Relaxed structures from a DFT study of an adlayer of NH2 on Rh(211)

They can include metastable forms and reference structures, such as a clean host or a free molecule. Learned potentials proposed many of the starting structures, and made any amorphous part.

A slab (H16N8Rh72), relaxed in rev-vdW-DF2 with the first 36 atoms held:
96
Lattice="10.4379 0 0 -2.0876 10.227 0 0 0 25" pbc="T T F"
Rh 9.394 0.852 6
Rh 7.307 2.557 6
Rh 5.219 4.261 6
Rh 3.131 5.966 6
Rh 1.044 7.67 6
Rh -1.044 9.375 6
Rh 3.479 0 6.778
Rh 1.392 1.704 6.778
Rh -0.696 3.409 6.778
Rh 7.654 5.114 6.778
Rh 5.567 6.818 6.778
Rh 3.479 8.523 6.778
Rh 5.915 0.852 7.556
Rh 3.827 2.557 7.556
Rh 1.74 4.261 7.556
Rh -0.348 5.966 7.556
Rh 8.002 7.67 7.556
Rh 5.915 9.375 7.556
Rh 0 0 8.334
Rh 8.35 1.704 8.334
Rh 6.263 3.409 8.334
Rh 4.175 5.114 8.334
Rh 2.088 6.818 8.334
Rh 0 8.523 8.334
Rh 2.436 0.852 9.112
Rh 0.348 2.557 9.112
Rh 8.698 4.261 9.112
Rh 6.611 5.966 9.112
Rh 4.523 7.67 9.112
Rh 2.436 9.375 9.112
Rh 6.959 0 9.89
Rh 4.871 1.704 9.89
Rh 2.783 3.409 9.89
Rh 0.696 5.114 9.89
Rh -1.392 6.818 9.89
Rh 6.959 8.523 9.89
Rh 9.385 0.841 10.638
Rh 7.3 2.542 10.632
Rh 5.205 4.252 10.632
Rh 3.122 5.954 10.638
Rh 1.037 7.655 10.632
Rh -1.057 9.365 10.632
Rh 1.394 1.681 11.442
Rh 9.718 3.406 11.442
Rh 7.651 5.11 11.41
Rh 5.569 6.794 11.442
Rh 3.456 8.52 11.442
Rh 1.389 10.223 11.41
Rh 5.905 0.855 12.239
Rh 3.832 2.547 12.239
Rh 1.742 4.263 12.21
Rh -0.358 5.969 12.239
Rh 8.007 7.661 12.239
Rh 5.917 9.377 12.211
Rh 6.269 3.418 12.911
Rh 0.007 8.531 12.911
Rh 8.349 1.69 12.986
Rh 4.161 5.109 12.986
Rh 2.086 6.803 12.986
Rh 8.336 10.222 12.986
Rh 0.322 2.525 13.652
Rh 4.497 7.638 13.652
Rh 2.412 0.8 13.771
Rh 8.652 4.229 13.771
Rh 6.587 5.913 13.771
Rh 2.389 9.342 13.771
Rh 5.072 1.95 14.615
Rh 2.751 3.411 14.558
Rh 0.704 5.083 14.558
Rh -1.19 7.064 14.615
Rh 6.926 8.524 14.559
Rh 4.879 10.196 14.559
N 7.407 4.81 15.34
N 1.144 9.924 15.341
H 6.808 4.072 15.722
H 0.544 9.188 15.723
N 6.668 1.526 15.82
H 7.445 2.196 15.753
N 4.336 3.426 15.822
H 4.837 4.322 15.758
N 0.405 6.639 15.821
H 1.182 7.309 15.754
N 8.511 8.541 15.821
H -1.425 9.437 15.756
H 3.662 0.224 16.107
N 1.432 3.884 16.061
H 7.838 5.337 16.107
N 5.607 8.998 16.061
H 0.811 3.124 16.356
H 4.987 8.239 16.357
H 6.503 1.284 16.804
H 4.128 3.214 16.805
H 0.239 6.396 16.804
H 8.305 8.329 16.804
H 1.819 4.358 16.884
H 5.995 9.472 16.884

A slab (H16N8Rh72), relaxed in rev-vdW-DF2 with the first 36 atoms held:
96
Lattice="10.4379 0 0 -2.0876 10.227 0 0 0 25" pbc="T T F"
Rh 9.394 0.852 6
Rh 7.307 2.557 6
Rh 5.219 4.261 6
Rh 3.131 5.966 6
Rh 1.044 7.67 6
Rh -1.044 9.375 6
Rh 3.479 0 6.778
Rh 1.392 1.704 6.778
Rh -0.696 3.409 6.778
Rh 7.654 5.114 6.778
Rh 5.567 6.818 6.778
Rh 3.479 8.523 6.778
Rh 5.915 0.852 7.556
Rh 3.827 2.557 7.556
Rh 1.74 4.261 7.556
Rh -0.348 5.966 7.556
Rh 8.002 7.67 7.556
Rh 5.915 9.375 7.556
Rh 0 0 8.334
Rh 8.35 1.704 8.334
Rh 6.263 3.409 8.334
Rh 4.175 5.114 8.334
Rh 2.088 6.818 8.334
Rh 0 8.523 8.334
Rh 2.436 0.852 9.112
Rh 0.348 2.557 9.112
Rh 8.698 4.261 9.112
Rh 6.611 5.966 9.112
Rh 4.523 7.67 9.112
Rh 2.436 9.375 9.112
Rh 6.959 0 9.89
Rh 4.871 1.704 9.89
Rh 2.783 3.409 9.89
Rh 0.696 5.114 9.89
Rh -1.392 6.818 9.89
Rh 6.959 8.523 9.89
Rh 9.386 0.843 10.633
Rh 7.303 2.543 10.642
Rh 5.208 4.251 10.617
Rh 3.121 5.953 10.643
Rh 1.036 7.657 10.617
Rh -1.056 9.369 10.642
Rh 7.651 5.108 11.408
Rh 5.566 6.804 11.428
Rh 3.466 8.518 11.428
Rh 1.387 10.223 11.408
Rh 1.396 1.685 11.461
Rh 9.722 3.409 11.461
Rh 5.919 0.857 12.25
Rh 3.823 2.553 12.207
Rh -0.351 5.961 12.207
Rh 8.006 7.675 12.25
Rh 5.919 9.381 12.204
Rh 1.746 4.269 12.25
Rh 6.244 3.405 12.911
Rh 0 8.504 12.91
Rh 10.428 0.021 12.991
Rh 8.373 1.699 12.991
Rh 4.186 5.111 12.966
Rh 2.083 6.828 12.966
Rh 0.333 2.539 13.71
Rh 6.567 5.921 13.748
Rh 4.504 7.648 13.653
Rh 2.4 9.323 13.749
Rh 2.432 0.788 13.786
Rh 8.635 4.245 13.786
Rh 4.962 1.837 14.573
Rh 2.832 3.453 14.567
Rh 0.729 5.17 14.567
Rh -1.279 6.934 14.573
Rh 6.937 8.541 14.564
Rh 4.893 10.21 14.564
N 7.251 4.755 15.311
N 1.119 9.76 15.311
H 3.067 5.888 15.477
H 7.386 2.298 15.596
H 6.536 4.068 15.577
H 0.589 8.923 15.576
H -1.314 9.403 15.595
N 6.631 1.612 15.732
N 2.428 5.105 15.683
N 8.604 8.526 15.731
N 3.758 2.492 16.117
H 7.534 5.303 16.129
N -0.398 5.882 16.116
N 5.684 9.092 16.095
H 1.6 10.148 16.129
H 5.077 8.348 16.452
H 3.139 1.806 16.56
H -0.947 5.137 16.557
H 6.495 1.429 16.733
H 2.323 4.976 16.696
H 8.453 8.358 16.732
H 4.173 3.092 16.838
H 0.107 6.406 16.839
H 6.103 9.605 16.878

A slab (H16N8Rh72), relaxed in rev-vdW-DF2 with the first 36 atoms held:
96
Lattice="10.4379 0 0 -2.0876 10.227 0 0 0 25" pbc="T T F"
Rh 9.394 0.852 6
Rh 7.307 2.557 6
Rh 5.219 4.261 6
Rh 3.131 5.966 6
Rh 1.044 7.67 6
Rh -1.044 9.375 6
Rh 3.479 0 6.778
Rh 1.392 1.704 6.778
Rh -0.696 3.409 6.778
Rh 7.654 5.114 6.778
Rh 5.567 6.818 6.778
Rh 3.479 8.523 6.778
Rh 5.915 0.852 7.556
Rh 3.827 2.557 7.556
Rh 1.74 4.261 7.556
Rh -0.348 5.966 7.556
Rh 8.002 7.67 7.556
Rh 5.915 9.375 7.556
Rh 0 0 8.334
Rh 8.35 1.704 8.334
Rh 6.263 3.409 8.334
Rh 4.175 5.114 8.334
Rh 2.088 6.818 8.334
Rh 0 8.523 8.334
Rh 2.436 0.852 9.112
Rh 0.348 2.557 9.112
Rh 8.698 4.261 9.112
Rh 6.611 5.966 9.112
Rh 4.523 7.67 9.112
Rh 2.436 9.375 9.112
Rh 6.959 0 9.89
Rh 4.871 1.704 9.89
Rh 2.783 3.409 9.89
Rh 0.696 5.114 9.89
Rh -1.392 6.818 9.89
Rh 6.959 8.523 9.89
Rh 9.389 0.836 10.624
Rh 7.298 2.549 10.642
Rh 5.214 4.248 10.626
Rh 3.123 5.957 10.644
Rh 1.036 7.658 10.617
Rh -1.06 9.366 10.64
Rh -0.691 3.394 11.414
Rh 5.562 6.804 11.407
Rh 3.462 8.527 11.424
Rh 1.379 10.225 11.409
Rh 1.395 1.685 11.477
Rh 7.67 5.086 11.451
Rh 5.91 0.865 12.247
Rh 3.82 2.562 12.208
Rh 1.746 4.272 12.248
Rh -0.355 5.962 12.206
Rh 8.002 7.674 12.249
Rh 5.91 9.38 12.199
Rh 8.347 1.678 12.921
Rh -0.008 8.496 12.914
Rh 10.425 0.002 12.978
Rh 6.256 3.436 12.981
Rh 4.205 5.12 12.977
Rh 2.088 6.837 12.959
Rh 6.597 5.936 13.698
Rh 4.501 7.658 13.653
Rh 2.396 9.33 13.746
Rh 2.417 0.784 13.783
Rh 0.332 2.511 13.756
Rh 8.696 4.188 13.785
Rh 6.989 0.029 14.568
Rh 4.907 1.821 14.555
Rh 2.829 3.481 14.566
Rh 0.754 5.254 14.559
Rh -1.359 6.888 14.574
Rh 6.914 8.534 14.563
N 9.478 2.933 15.314
N 1.108 9.751 15.31
H 3.104 5.902 15.494
H 8.98 2.078 15.582
H 7.125 2.502 15.611
H 0.59 8.904 15.571
H -1.317 9.351 15.604
N 6.558 1.653 15.733
N 2.441 5.135 15.686
N 8.573 8.492 15.74
N 3.731 2.494 16.11
H -0.485 3.331 16.131
N -0.439 5.897 16.112
N 5.666 9.11 16.09
H 1.585 10.136 16.131
H 5.041 8.373 16.432
H 9.369 5.211 16.542
H 3.105 1.817 16.56
H 6.383 1.486 16.731
H 2.332 5 16.698
H 8.417 8.318 16.74
H 4.181 3.079 16.822
H -0.006 6.469 16.845
H 6.097 9.592 16.887

A slab (H16N8Rh72), relaxed in rev-vdW-DF2 with the first 36 atoms held:
96
Lattice="10.4379 0 0 -2.0876 10.227 0 0 0 25" pbc="T T F"
Rh 9.394 0.852 6
Rh 7.307 2.557 6
Rh 5.219 4.261 6
Rh 3.131 5.966 6
Rh 1.044 7.67 6
Rh -1.044 9.375 6
Rh 3.479 0 6.778
Rh 1.392 1.704 6.778
Rh -0.696 3.409 6.778
Rh 7.654 5.114 6.778
Rh 5.567 6.818 6.778
Rh 3.479 8.523 6.778
Rh 5.915 0.852 7.556
Rh 3.827 2.557 7.556
Rh 1.74 4.261 7.556
Rh -0.348 5.966 7.556
Rh 8.002 7.67 7.556
Rh 5.915 9.375 7.556
Rh 0 0 8.334
Rh 8.35 1.704 8.334
Rh 6.263 3.409 8.334
Rh 4.175 5.114 8.334
Rh 2.088 6.818 8.334
Rh 0 8.523 8.334
Rh 2.436 0.852 9.112
Rh 0.348 2.557 9.112
Rh 8.698 4.261 9.112
Rh 6.611 5.966 9.112
Rh 4.523 7.67 9.112
Rh 2.436 9.375 9.112
Rh 6.959 0 9.89
Rh 4.871 1.704 9.89
Rh 2.783 3.409 9.89
Rh 0.696 5.114 9.89
Rh -1.392 6.818 9.89
Rh 6.959 8.523 9.89
Rh 9.385 0.839 10.62
Rh 7.292 2.55 10.63
Rh 5.21 4.257 10.624
Rh 3.116 5.948 10.634
Rh 1.01 7.66 10.669
Rh -1.047 9.348 10.652
Rh 1.39 1.685 11.408
Rh 9.737 3.402 11.398
Rh 7.636 5.103 11.404
Rh 5.535 6.819 11.443
Rh 3.475 8.514 11.401
Rh 1.393 10.195 11.434
Rh 5.928 0.858 12.227
Rh 3.816 2.538 12.214
Rh 1.741 4.262 12.239
Rh -0.355 5.978 12.24
Rh 8.006 7.662 12.238
Rh 5.909 9.376 12.231
Rh 10.408 0.015 12.926
Rh 2.087 6.802 12.932
Rh 8.38 1.74 12.957
Rh 6.247 3.408 12.963
Rh 4.18 5.093 12.981
Rh 0.007 8.501 13.168
Rh 2.434 0.82 13.713
Rh 0.317 2.533 13.691
Rh 8.677 4.212 13.669
Rh 6.56 5.925 13.662
Rh 2.506 9.339 13.724
Rh 4.473 7.614 13.781
Rh 6.979 8.528 14.539
Rh 7.136 0.223 14.596
Rh 4.876 1.758 14.564
Rh 2.785 3.379 14.554
Rh 0.743 5.139 14.556
Rh 8.945 6.677 14.655
N -0.112 9.5 15.002
N 3.188 8.206 15.33
H -1.054 9.479 15.41
H 9.433 0.693 15.639
H 3.163 5.704 15.579
H 7.105 2.575 15.663
N 2.421 5.009 15.726
H 2.497 7.525 15.667
H 0.595 9.215 15.687
N 6.495 1.752 15.778
N 6.693 10.131 15.761
N 3.609 2.291 16.091
N -0.444 5.681 16.114
N 7.629 7.367 16.086
H 3.613 8.701 16.12
H 6.975 6.644 16.402
H 3.007 1.546 16.453
H -0.994 4.93 16.541
H 2.289 4.823 16.726
H 6.324 1.576 16.774
H 6.556 9.94 16.761
H 4.016 2.823 16.868
H -0.022 6.253 16.854
H 8.042 7.825 16.906

A slab (H20N10Rh72), relaxed in rev-vdW-DF2 with the first 36 atoms held:
102
Lattice="10.4379 0 0 -2.0876 10.227 0 0 0 25" pbc="T T F"
Rh 9.394 0.852 6
Rh 7.307 2.557 6
Rh 5.219 4.261 6
Rh 3.131 5.966 6
Rh 1.044 7.67 6
Rh -1.044 9.375 6
Rh 3.479 0 6.778
Rh 1.392 1.704 6.778
Rh -0.696 3.409 6.778
Rh 7.654 5.114 6.778
Rh 5.567 6.818 6.778
Rh 3.479 8.523 6.778
Rh 5.915 0.852 7.556
Rh 3.827 2.557 7.556
Rh 1.74 4.261 7.556
Rh -0.348 5.966 7.556
Rh 8.002 7.67 7.556
Rh 5.915 9.375 7.556
Rh 0 0 8.334
Rh 8.35 1.704 8.334
Rh 6.263 3.409 8.334
Rh 4.175 5.114 8.334
Rh 2.088 6.818 8.334
Rh 0 8.523 8.334
Rh 2.436 0.852 9.112
Rh 0.348 2.557 9.112
Rh 8.698 4.261 9.112
Rh 6.611 5.966 9.112
Rh 4.523 7.67 9.112
Rh 2.436 9.375 9.112
Rh 6.959 0 9.89
Rh 4.871 1.704 9.89
Rh 2.783 3.409 9.89
Rh 0.696 5.114 9.89
Rh -1.392 6.818 9.89
Rh 6.959 8.523 9.89
Rh 9.387 0.844 10.608
Rh 7.299 2.557 10.632
Rh 5.215 4.255 10.621
Rh 3.128 5.962 10.634
Rh 1.038 7.665 10.621
Rh -1.043 9.367 10.632
Rh 1.382 1.707 11.431
Rh -0.691 3.401 11.431
Rh 5.553 6.822 11.449
Rh 3.485 8.509 11.449
Rh 3.47 0 11.471
Rh 7.657 5.105 11.471
Rh 5.921 0.858 12.248
Rh 3.827 2.554 12.202
Rh -0.351 5.965 12.203
Rh 8.007 7.678 12.248
Rh 5.902 9.359 12.217
Rh 1.739 4.261 12.254
Rh 8.342 1.683 12.891
Rh 4.174 5.088 12.919
Rh 2.063 6.812 12.919
Rh 8.33 10.215 12.891
Rh 6.255 3.418 12.963
Rh 0.011 8.517 12.963
Rh 2.406 0.826 13.74
Rh 8.679 4.227 13.741
Rh 6.6 5.936 13.736
Rh 2.409 9.358 13.736
Rh 0.281 2.474 13.884
Rh 4.443 7.572 13.993
Rh 7.094 0.14 14.581
Rh 4.891 1.767 14.56
Rh 2.893 3.499 14.574
Rh 0.762 5.239 14.574
Rh -1.335 6.851 14.56
Rh 7.069 8.683 14.581
N 1.11 1.216 15.322
N 9.321 3.035 15.322
N 5.421 6.251 15.364
N 2.953 8.266 15.364
H 0.372 0.544 15.567
H 8.809 2.178 15.568
H 7.042 2.621 15.602
H 4.914 5.398 15.626
H 2.217 7.599 15.625
H -0.928 9.129 15.604
N 6.541 1.732 15.734
H 3.047 5.863 15.689
N -1.699 8.46 15.735
N 2.4 5.07 15.766
N 3.748 2.426 16.119
N -0.46 5.862 16.118
N 5.913 9.373 16.137
H 1.372 1.755 16.156
H -0.642 3.4 16.157
H 5.882 6.653 16.188
H 3.254 8.798 16.188
H 3.218 1.654 16.537
H 9.327 5.188 16.536
H 5.33 8.659 16.59
H 6.374 1.568 16.734
H 8.613 8.263 16.735
H 2.227 4.858 16.756
H 4.241 2.938 16.859
H -0.057 6.447 16.859
H 6.37 9.934 16.865

A slab (H20N10Rh72), relaxed in rev-vdW-DF2 with the first 36 atoms held:
102
Lattice="10.4379 0 0 -2.0876 10.227 0 0 0 25" pbc="T T F"
Rh 9.394 0.852 6
Rh 7.307 2.557 6
Rh 5.219 4.261 6
Rh 3.131 5.966 6
Rh 1.044 7.67 6
Rh -1.044 9.375 6
Rh 3.479 0 6.778
Rh 1.392 1.704 6.778
Rh -0.696 3.409 6.778
Rh 7.654 5.114 6.778
Rh 5.567 6.818 6.778
Rh 3.479 8.523 6.778
Rh 5.915 0.852 7.556
Rh 3.827 2.557 7.556
Rh 1.74 4.261 7.556
Rh -0.348 5.966 7.556
Rh 8.002 7.67 7.556
Rh 5.915 9.375 7.556
Rh 0 0 8.334
Rh 8.35 1.704 8.334
Rh 6.263 3.409 8.334
Rh 4.175 5.114 8.334
Rh 2.088 6.818 8.334
Rh 0 8.523 8.334
Rh 2.436 0.852 9.112
Rh 0.348 2.557 9.112
Rh 8.698 4.261 9.112
Rh 6.611 5.966 9.112
Rh 4.523 7.67 9.112
Rh 2.436 9.375 9.112
Rh 6.959 0 9.89
Rh 4.871 1.704 9.89
Rh 2.783 3.409 9.89
Rh 0.696 5.114 9.89
Rh -1.392 6.818 9.89
Rh 6.959 8.523 9.89
Rh 7.298 2.547 10.612
Rh 5.208 4.263 10.639
Rh 1.036 7.661 10.612
Rh -1.055 9.376 10.639
Rh 9.404 0.821 10.658
Rh 3.142 5.934 10.658
Rh 1.367 1.702 11.436
Rh 9.737 3.405 11.395
Rh 7.653 5.095 11.446
Rh 5.542 6.814 11.435
Rh 3.474 8.519 11.395
Rh 1.39 10.208 11.446
Rh 5.913 0.845 12.234
Rh 3.801 2.545 12.236
Rh 1.754 4.267 12.232
Rh -0.349 5.959 12.235
Rh 7.976 7.658 12.236
Rh 5.93 9.38 12.232
Rh 8.349 1.71 12.904
Rh 6.261 3.378 12.915
Rh 2.086 6.824 12.905
Rh -0.002 8.491 12.915
Rh 4.158 5.111 13.136
Rh 8.334 10.225 13.136
Rh 2.414 0.819 13.707
Rh 0.286 2.621 13.721
Rh 6.589 5.933 13.707
Rh 4.461 7.734 13.721
Rh 8.653 4.187 13.775
Rh 2.39 9.301 13.775
Rh 4.853 1.712 14.539
Rh 9.028 6.826 14.539
Rh 7.066 0.193 14.566
Rh 2.741 3.329 14.627
Rh 0.802 5.305 14.565
Rh 6.916 8.442 14.627
N 0.974 0.073 14.984
N 5.149 5.186 14.984
N 9.451 3.018 15.331
N 3.189 8.133 15.331
H 5.293 4.26 15.403
H -0.971 9.374 15.403
H 8.902 2.2 15.621
H 7.063 2.653 15.562
H 2.64 7.316 15.623
H 0.801 7.767 15.559
H 0.56 0.728 15.656
N 6.513 1.796 15.714
H 4.735 5.841 15.657
N 0.252 6.91 15.712
N 3.589 2.138 16.093
N 1.841 4.437 16.099
N 7.763 7.252 16.092
N 6.017 9.552 16.099
H -0.66 3.537 16.151
H 3.517 8.653 16.151
H 2.999 1.356 16.391
H 7.174 6.469 16.392
H 2.455 5.057 16.641
H 6.633 10.171 16.64
H 6.373 1.634 16.718
H 0.113 6.748 16.717
H 1.346 3.829 16.762
H 5.523 8.944 16.763
H 3.963 2.618 16.919
H 8.138 7.732 16.919

A slab (H20N10Rh72), relaxed in rev-vdW-DF2 with the first 36 atoms held:
102
Lattice="10.4379 0 0 -2.0876 10.227 0 0 0 25" pbc="T T F"
Rh 9.394 0.852 6
Rh 7.307 2.557 6
Rh 5.219 4.261 6
Rh 3.131 5.966 6
Rh 1.044 7.67 6
Rh -1.044 9.375 6
Rh 3.479 0 6.778
Rh 1.392 1.704 6.778
Rh -0.696 3.409 6.778
Rh 7.654 5.114 6.778
Rh 5.567 6.818 6.778
Rh 3.479 8.523 6.778
Rh 5.915 0.852 7.556
Rh 3.827 2.557 7.556
Rh 1.74 4.261 7.556
Rh -0.348 5.966 7.556
Rh 8.002 7.67 7.556
Rh 5.915 9.375 7.556
Rh 0 0 8.334
Rh 8.35 1.704 8.334
Rh 6.263 3.409 8.334
Rh 4.175 5.114 8.334
Rh 2.088 6.818 8.334
Rh 0 8.523 8.334
Rh 2.436 0.852 9.112
Rh 0.348 2.557 9.112
Rh 8.698 4.261 9.112
Rh 6.611 5.966 9.112
Rh 4.523 7.67 9.112
Rh 2.436 9.375 9.112
Rh 6.959 0 9.89
Rh 4.871 1.704 9.89
Rh 2.783 3.409 9.89
Rh 0.696 5.114 9.89
Rh -1.392 6.818 9.89
Rh 6.959 8.523 9.89
Rh 9.399 0.838 10.622
Rh 7.297 2.549 10.615
Rh 5.204 4.258 10.648
Rh 1.038 7.659 10.622
Rh -1.045 9.376 10.62
Rh 3.134 5.939 10.666
Rh -0.691 3.398 11.405
Rh 7.653 5.095 11.439
Rh 5.542 6.821 11.428
Rh 3.456 8.529 11.422
Rh 1.382 1.698 11.482
Rh 1.394 10.206 11.452
Rh 5.904 0.833 12.249
Rh 3.817 2.56 12.235
Rh 1.756 4.256 12.235
Rh -0.346 5.949 12.236
Rh 7.989 7.653 12.208
Rh 5.916 9.39 12.226
Rh 8.36 1.707 12.895
Rh 6.275 3.374 12.92
Rh 2.076 6.812 12.924
Rh -0.05 8.488 12.907
Rh 8.342 10.206 12.959
Rh 4.172 5.133 13.149
Rh 2.401 0.806 13.731
Rh 6.598 5.969 13.694
Rh 4.478 7.755 13.698
Rh 0.295 2.525 13.775
Rh 8.671 4.192 13.758
Rh 2.304 9.26 14
Rh 7.185 0.235 14.623
Rh 4.926 1.77 14.553
Rh 2.74 3.368 14.605
Rh 0.79 5.255 14.551
Rh 9.029 6.839 14.562
Rh 7.002 8.514 14.566
N 5.174 5.221 14.987
N 9.419 3.053 15.334
N 0.787 9.836 15.334
H 5.355 4.294 15.386
N 3.351 8.058 15.383
H 0.025 9.174 15.518
H 8.825 2.282 15.65
H 4.754 5.857 15.672
H 2.819 7.242 15.71
H 9.562 0.521 15.757
N 6.5 1.733 15.821
H 7.041 2.607 15.781
N 0.216 6.761 15.791
H 0.861 7.558 15.755
N 6.705 10.069 15.825
N 3.735 2.384 16.107
H -0.707 3.603 16.139
N 1.721 4.318 16.105
N 7.74 7.337 16.085
H 3.774 8.552 16.177
H 1.179 10.176 16.218
H 7.134 6.572 16.392
H 3.085 1.731 16.556
H 1.197 3.63 16.659
H 2.276 4.895 16.747
H 6.271 1.516 16.798
H 4.149 2.976 16.838
H 0.037 6.501 16.768
H 6.549 9.819 16.809
H 8.134 7.821 16.9

A slab (H24N12Rh72), relaxed in rev-vdW-DF2 with the first 36 atoms held:
108
Lattice="10.4379 0 0 -2.0876 10.227 0 0 0 25" pbc="T T F"
Rh 9.394 0.852 6
Rh 7.307 2.557 6
Rh 5.219 4.261 6
Rh 3.131 5.966 6
Rh 1.044 7.67 6
Rh -1.044 9.375 6
Rh 3.479 0 6.778
Rh 1.392 1.704 6.778
Rh -0.696 3.409 6.778
Rh 7.654 5.114 6.778
Rh 5.567 6.818 6.778
Rh 3.479 8.523 6.778
Rh 5.915 0.852 7.556
Rh 3.827 2.557 7.556
Rh 1.74 4.261 7.556
Rh -0.348 5.966 7.556
Rh 8.002 7.67 7.556
Rh 5.915 9.375 7.556
Rh 0 0 8.334
Rh 8.35 1.704 8.334
Rh 6.263 3.409 8.334
Rh 4.175 5.114 8.334
Rh 2.088 6.818 8.334
Rh 0 8.523 8.334
Rh 2.436 0.852 9.112
Rh 0.348 2.557 9.112
Rh 8.698 4.261 9.112
Rh 6.611 5.966 9.112
Rh 4.523 7.67 9.112
Rh 2.436 9.375 9.112
Rh 6.959 0 9.89
Rh 4.871 1.704 9.89
Rh 2.783 3.409 9.89
Rh 0.696 5.114 9.89
Rh -1.392 6.818 9.89
Rh 6.959 8.523 9.89
Rh 9.397 0.83 10.642
Rh 7.303 2.552 10.611
Rh 5.196 4.259 10.642
Rh 3.134 5.943 10.642
Rh 1.04 7.666 10.611
Rh -1.067 9.373 10.642
Rh 9.729 3.414 11.433
Rh 7.662 5.101 11.433
Rh 3.466 8.527 11.433
Rh 1.399 10.215 11.433
Rh 1.385 1.696 11.474
Rh 5.56 6.81 11.474
Rh 5.908 0.844 12.247
Rh 3.828 2.56 12.217
Rh 1.742 4.263 12.217
Rh -0.355 5.958 12.248
Rh 8.003 7.673 12.217
Rh 5.918 9.376 12.217
Rh 8.326 1.677 12.895
Rh 6.241 3.379 12.895
Rh 2.063 6.79 12.895
Rh -0.022 8.493 12.895
Rh 0.035 0.043 13.045
Rh 4.21 5.157 13.045
Rh 2.47 0.854 13.724
Rh 0.343 2.591 13.724
Rh 6.645 5.968 13.724
Rh 4.518 7.705 13.724
Rh 8.595 4.135 13.913
Rh 2.332 9.248 13.913
Rh 7.03 0.09 14.56
Rh 4.945 1.792 14.56
Rh 0.768 5.204 14.56
Rh -1.318 6.907 14.56
Rh 2.781 3.405 14.708
Rh 6.956 8.519 14.707
N 4.051 4.96 15.062
N 8.225 10.074 15.062
N 9.487 2.872 15.331
N 7.18 4.756 15.331
N 3.223 7.984 15.33
N 0.916 9.868 15.33
H 9.918 0.669 15.529
H 8.859 2.088 15.544
H 6.537 3.984 15.544
H 4.935 4.738 15.529
H 3.657 5.782 15.53
H 2.595 7.199 15.541
H 0.273 9.096 15.541
H -1.329 9.853 15.529
N 6.538 1.615 15.815
H 7.184 2.407 15.837
N 0.275 6.728 15.816
H 0.921 7.52 15.842
N 3.777 2.355 16.157
H 9.699 3.387 16.193
N 1.553 4.173 16.158
H 7.643 5.067 16.193
N 7.953 7.469 16.158
H 3.434 8.498 16.193
N 5.727 9.285 16.157
H 1.378 10.178 16.193
H 3.135 1.702 16.619
H 1.041 3.413 16.619
H 7.311 6.817 16.62
H 5.215 8.526 16.618
H 6.314 1.341 16.779
H 0.049 6.452 16.779
H 4.214 2.947 16.875
H 2.046 4.719 16.875
H 8.389 8.062 16.875
H 6.219 9.832 16.875

A slab (H24N12Rh72), relaxed in rev-vdW-DF2 with the first 36 atoms held:
108
Lattice="10.4379 0 0 -2.0876 10.227 0 0 0 25" pbc="T T F"
Rh 9.394 0.852 6
Rh 7.307 2.557 6
Rh 5.219 4.261 6
Rh 3.131 5.966 6
Rh 1.044 7.67 6
Rh -1.044 9.375 6
Rh 3.479 0 6.778
Rh 1.392 1.704 6.778
Rh -0.696 3.409 6.778
Rh 7.654 5.114 6.778
Rh 5.567 6.818 6.778
Rh 3.479 8.523 6.778
Rh 5.915 0.852 7.556
Rh 3.827 2.557 7.556
Rh 1.74 4.261 7.556
Rh -0.348 5.966 7.556
Rh 8.002 7.67 7.556
Rh 5.915 9.375 7.556
Rh 0 0 8.334
Rh 8.35 1.704 8.334
Rh 6.263 3.409 8.334
Rh 4.175 5.114 8.334
Rh 2.088 6.818 8.334
Rh 0 8.523 8.334
Rh 2.436 0.852 9.112
Rh 0.348 2.557 9.112
Rh 8.698 4.261 9.112
Rh 6.611 5.966 9.112
Rh 4.523 7.67 9.112
Rh 2.436 9.375 9.112
Rh 6.959 0 9.89
Rh 4.871 1.704 9.89
Rh 2.783 3.409 9.89
Rh 0.696 5.114 9.89
Rh -1.392 6.818 9.89
Rh 6.959 8.523 9.89
Rh 9.379 0.843 10.643
Rh 5.212 4.253 10.627
Rh 3.133 5.953 10.635
Rh 1.048 7.66 10.605
Rh -1.047 9.373 10.619
Rh 7.313 2.534 10.656
Rh 1.402 1.7 11.435
Rh 7.638 5.122 11.424
Rh 1.411 10.207 11.422
Rh -0.689 3.398 11.463
Rh 5.566 6.822 11.501
Rh 3.49 8.515 11.502
Rh 5.917 0.85 12.241
Rh 3.841 2.55 12.235
Rh 1.742 4.287 12.231
Rh -0.348 5.974 12.19
Rh 7.996 7.679 12.245
Rh 5.915 9.377 12.233
Rh 0.012 0.009 12.948
Rh 6.254 3.386 12.903
Rh 4.142 5.047 12.935
Rh 2.055 6.807 12.889
Rh -0.015 8.502 12.881
Rh 8.42 1.757 13.041
Rh 2.431 0.801 13.666
Rh 0.4 2.568 13.747
Rh 8.718 4.307 13.702
Rh 6.561 5.837 13.896
Rh 4.419 7.559 13.946
Rh 2.383 9.345 13.892
Rh 7.026 8.589 14.543
Rh 5 1.816 14.576
Rh 0.691 5.302 14.559
Rh -1.3 6.965 14.578
Rh 7.025 0.043 14.712
Rh 2.758 3.502 14.666
N 8.392 1.499 15.054
N 7.415 4.533 15.308
N 2.991 8.06 15.334
N 0.949 9.969 15.328
H 9.294 1.166 15.416
N 5.273 6.343 15.371
H 6.738 3.772 15.471
H 2.22 7.395 15.491
H -1.244 9.453 15.546
H 8.101 2.333 15.58
H 4.698 5.537 15.633
H 0.49 9.101 15.625
N 1.143 2.454 15.696
N 8.675 8.583 15.714
N 2.263 5.097 15.832
H 2.969 5.837 15.847
N 4.244 3.074 15.988
H 1.33 1.531 16.1
N -0.473 5.907 16.137
H 3.391 0.243 16.151
N 5.849 0.851 16.17
H 7.603 5.036 16.185
H 5.733 6.736 16.201
H 3.292 8.464 16.231
N 5.904 9.164 16.163
H 4.844 3.849 16.293
H 0.647 3.037 16.382
H -1.008 5.135 16.549
H 5.27 0.185 16.699
H 8.519 8.442 16.72
H 5.288 8.509 16.659
H 3.91 2.604 16.84
H 2.033 4.837 16.8
H 6.347 1.435 16.853
H 0 6.425 16.885
H 6.372 9.748 16.868
